Relaxed surfaces of Ti3C2GaAl (P3m1)

Miller indices refer to the conventional cell with roughly a = 3.1 Å, c = 11.8 Å. A slab's termination, or an adsorbate's site, needn't be the most stable one. Unless it was free, the lattice is the bulk crystal's, which may come from another functional.

A (0001) slab (1 Al, 2 C, 1 Ga and 3 Ti atoms), relaxed in r2SCAN with the first 3 atoms held:
7
Lattice="3.0699 0 0 -1.535 2.6587 0 0 0 23.8789" pbc="T T F"
C 1.535 0.886 10.671
Ti 0 0 11.964
C 0 1.772 13.258
Al 0 0 7.352
Ti 0 1.772 9.588
Ti 1.535 0.886 14.339
Ga 0 0 16.498
